Relaxed surfaces of Ge2SiAs2 (C2/m)

Miller indices refer to the conventional cell with roughly a = 20.8 Å, b = 3.8 Å, c = 13.2 Å, beta = 95.5°. A slab's termination, or an adsorbate's site, needn't be the most stable one. Unless it was free, the lattice is the bulk crystal's, which may come from another functional.

A (201) slab (16 As, 16 Ge and 8 Si atoms), relaxed in r2SCAN:
40
Lattice="3.7825 0 0 -1.8912 17.5068 0 0 0 26.6547" pbc="T T F"
Ge 1.867 9.017 6.858
As -0.022 12.386 7.276
As 1.871 15.586 7.507
As -0.022 5.472 7.709
As 1.874 1.318 8.091
Ge -0.024 7.871 8.097
Ge 1.868 11.115 8.196
Si -0.02 14.442 8.435
Si 3.766 0.034 8.849
Ge 1.87 5.131 9.258
Ge 1.872 2.818 10.047
Si -0.022 7.886 10.506
Si 1.867 11.027 10.606
Ge -0.023 14.289 10.811
Ge 3.769 0.071 11.258
As 1.869 6.603 11.265
As -0.019 2.498 11.592
As -0.023 9.962 11.63
As 1.866 13.087 11.762
Ge -0.011 16.363 12.122
Ge 0.011 15.756 14.533
As 0.025 1.526 14.893
As 1.915 4.65 15.024
As 1.91 12.114 15.063
As 0.022 8.009 15.39
Ge 1.904 14.542 15.396
Ge 1.914 0.323 15.844
Si 0.024 3.585 16.049
Si 1.914 6.726 16.149
Ge 0.019 11.795 16.607
Ge 0.021 9.481 17.397
Si 1.908 14.578 17.805
Si 1.911 0.171 18.22
Ge 0.023 3.498 18.459
Ge 1.915 6.741 18.558
As 0.017 13.294 18.564
As 1.913 9.14 18.946
As 1.911 16.533 19.148
As 1.913 2.227 19.378
Ge 0.025 5.595 19.797

A (201) slab (16 As, 16 Ge and 8 Si atoms), relaxed in r2SCAN:
40
Lattice="3.7825 0 0 -1.8912 17.5068 0 0 0 26.6547" pbc="T T F"
Ge 1.89 8.945 7.053
As -0.002 12.377 7.233
As 1.889 15.549 7.494
As -0.002 5.414 7.623
As 1.89 1.277 8.046
Ge -0.002 7.826 7.983
Ge 1.889 11.129 8.174
Si -0.002 14.413 8.433
Si 3.781 0.003 8.825
Ge 1.89 5.087 9.161
Ge 1.89 2.791 9.992
Si -0.002 7.876 10.409
Si 1.889 11.022 10.576
Ge -0.002 14.268 10.809
As 1.889 6.583 11.147
Ge -0.001 0.057 11.237
As -0.002 2.49 11.543
As -0.002 9.931 11.563
As 1.889 13.061 11.771
Ge -0.001 16.352 12.115
Ge 0.001 15.767 14.54
As 0.002 1.551 14.884
As 1.893 4.681 15.092
As 1.893 12.122 15.112
Ge 1.892 14.555 15.418
As 0.002 8.03 15.508
Ge 1.893 0.345 15.846
Si 0.002 3.59 16.079
Si 1.893 6.736 16.246
Ge 0.002 11.822 16.662
Ge 0.002 9.526 17.494
Si 1.893 14.609 17.83
Si 1.893 0.199 18.222
Ge 0.002 3.483 18.481
As 0.001 13.335 18.609
Ge 1.893 6.786 18.672
As 1.893 9.198 19.032
As 1.893 16.57 19.161
As 1.893 2.235 19.422
Ge 0.002 5.667 19.602

A (101) slab (16 As, 16 Ge and 8 Si atoms), relaxed in r2SCAN:
40
Lattice="3.7825 0 0 0 25.4682 0 0 0 25.6799" pbc="T T F"
As 0 5.052 7.076
As 1.891 1.781 7.493
Si 1.891 4.054 8.146
As 0 24.12 8.17
Ge 0 7.075 8.529
Si 0 0.943 8.708
Ge 1.891 20.781 8.711
Ge 1.891 23.169 9.422
As 1.891 7.273 10.098
Ge 0 20.024 10.227
Ge 1.891 4.798 10.416
As 0 17.61 10.536
Ge 0 1.505 11.026
Ge 0 3.9 11.61
Si 1.891 23.772 11.754
As 1.891 13.725 12.064
Ge 1.891 17.704 12.121
As 1.891 0.625 12.292
Si 0 20.71 12.527
As 0 10.387 12.648
As 0 23.03 13.032
Si 0 12.708 13.153
As 1.891 7.324 13.388
Ge 1.891 15.713 13.559
As 1.891 19.693 13.616
Si 1.891 9.645 13.926
Ge 0 4.05 14.07
Ge 0 6.444 14.654
As 0 15.808 15.144
Ge 1.891 3.151 15.264
Ge 0 13.393 15.453
As 1.891 0.676 15.582
Ge 1.891 10.248 16.257
Si 0 7.007 16.972
Ge 1.891 12.636 16.969
Ge 0 0.874 17.151
Si 1.891 3.895 17.534
As 0 9.298 17.51
As 1.891 6.169 18.187
As 0 2.898 18.604

A (101) slab (16 As, 16 Ge and 8 Si atoms), relaxed in r2SCAN:
40
Lattice="3.7825 0 0 0 25.4682 0 0 0 25.6799" pbc="T T F"
As 0 5.018 7.04
As 1.891 1.758 7.477
Si 1.891 4.036 8.129
As 0 24.109 8.152
Ge 0 7.061 8.475
Si 0 0.935 8.703
Ge 1.891 20.777 8.95
Ge 1.891 23.192 9.423
As 1.891 7.252 10.049
Ge 0 19.978 10.175
Ge 1.891 4.794 10.401
As 0 17.561 10.528
Ge 0 1.507 11.018
Ge 0 3.899 11.607
Si 1.891 23.794 11.751
As 1.891 13.724 12.12
Ge 1.891 17.682 12.096
As 1.891 0.638 12.298
Si 0 20.719 12.481
As 0 10.393 12.671
As 0 23.025 13.009
Si 0 12.698 13.199
As 1.891 7.311 13.382
Ge 1.891 15.735 13.584
As 1.891 19.693 13.56
Si 1.891 9.624 13.929
Ge 0 4.05 14.073
Ge 0 6.442 14.662
As 0 15.856 15.152
Ge 1.891 3.155 15.279
Ge 0 13.439 15.505
As 1.891 0.697 15.63
Ge 1.891 10.225 16.257
Ge 1.891 12.64 16.73
Si 0 7.014 16.977
Ge 0 0.888 17.204
As 0 9.308 17.528
Si 1.891 3.914 17.551
As 1.891 6.191 18.203
As 0 2.931 18.64
